Relaxed crystal structures

Zr2N (P42/mnm), relaxed in r2SCAN:
{"group": "P4_2/mnm", "cell": {"a": 5.414, "c": 3.303}, "sites": [["Zr", "4f", 0.2967, 0.2967, 0], ["N", "2a", 0, 0, 0]]}

MgZr4N5 (I4/m), relaxed in r2SCAN:
{"group": "I4/m", "cell": {"a": 7.199, "c": 4.536}, "sites": [["Mg", "2a", 0, 0, 0], ["Zr", "8h", 0.2017, 0.3957, 0], ["N", "2b", 0, 0, 0.5], ["N", "8h", 0.0961, 0.7026, 0]]}

MgZr4O4N (I4/m), no spin, relaxed in r2SCAN:
{"group": "I4/m", "cell": {"a": 7.172, "c": 4.487}, "sites": [["Mg", "2a", 0, 0, 0], ["Zr", "8h", 0.1929, 0.4113, 0], ["N", "2b", 0, 0, 0.5], ["O", "8h", 0.1058, 0.7312, 0]]}

Zr4N (Cmce), relaxed in r2SCAN:
{"group": "Cmce", "cell": {"a": 6.465, "b": 11.485, "c": 5.259}, "sites": [["Zr", "8e", 0.25, 0.0726, 0.25], ["Zr", "8f", 0, 0.1668, 0.77], ["N", "4a", 0, 0, 0]]}

ZrN (Fm-3m), relaxed in r2SCAN:
{"group": "Fm-3m", "cell": {"a": 4.586}, "sites": [["Zr", "4a", 0, 0, 0], ["N", "4b", 0.5, 0.5, 0.5]]}

Zr8N7 (C2/m), relaxed in r2SCAN:
{"group": "C2/m", "cell": {"a": 11.255, "b": 6.495, "c": 5.617, "beta": 109.68}, "sites": [["Zr", "4i", 0.1248, 0, 0.749], ["Zr", "4i", 0.3722, 0, 0.2579], ["Zr", "8j", 0.1273, 0.2441, 0.2563], ["N", "2a", 0, 0, 0], ["N", "4e", 0.25, 0.25, 0], ["N", "4h", 0, 0.2486, 0.5], ["N", "4i", 0.249, 0, 0.4987]]}

Zr3N2 (R-3c), relaxed in r2SCAN:
{"group": "R-3c", "cell": {"a": 5.646, "c": 15.712}, "sites": [["Zr", "18e", 0.3252, 0, 0.25], ["N", "12c", 0, 0, 0.1615]]}

Zr5N2 (C2/c), relaxed in r2SCAN:
{"group": "C2/c", "cell": {"a": 14.502, "b": 5.528, "c": 6.243, "beta": 104.08}, "sites": [["Zr", "4e", 0, 0.0798, 0.25], ["Zr", "8f", 0.1029, 0.436, 0.9762], ["Zr", "8f", 0.2045, 0.0678, 0.6354], ["N", "8f", 0.1499, 0.2454, 0.3029]]}

Mg3Zr5 (Pmm2), relaxed in r2SCAN:
{"group": "Pmm2", "cell": {"a": 3.195, "b": 6.403, "c": 8.989}, "sites": [["Mg", "1a", 0, 0, 0], ["Mg", "2h", 0.5, 0.2521, 0.2391], ["Zr", "1a", 0, 0, 0.4948], ["Zr", "1b", 0, 0.5, 0.4987], ["Zr", "1b", 0, 0.5, 0.9853], ["Zr", "2h", 0.5, 0.2534, 0.7436]]}

MgZr2 (R-3m), relaxed in r2SCAN:
{"group": "R-3m", "cell": {"a": 3.237, "c": 23.326}, "sites": [["Mg", "3a", 0, 0, 0], ["Zr", "6c", 0, 0, 0.2193]]}
